Relaxed surfaces of CrAsMg (P4/nmm)

Miller indices refer to the conventional cell with roughly a = 4.0 Å, c = 6.6 Å. A slab's termination, or an adsorbate's site, needn't be the most stable one. Unless it was free, the lattice is the bulk crystal's, which may come from another functional.

A (001) slab (4 As, 4 Cr and 4 Mg atoms), relaxed in r2SCAN:
12
Lattice="4.0533 0 0 0 4.0533 0 0 0 25.0246" pbc="T T F"
Mg 1.013 1.013 7.241
As 3.04 3.04 7.518
Cr 3.04 1.013 9.283
Cr 1.013 3.04 9.283
As 1.013 1.013 10.949
Mg 3.04 3.04 11.412
Mg 1.013 1.013 13.613
As 3.04 3.04 14.075
Cr 3.04 1.013 15.742
Cr 1.013 3.04 15.741
As 1.013 1.013 17.507
Mg 3.04 3.04 17.783
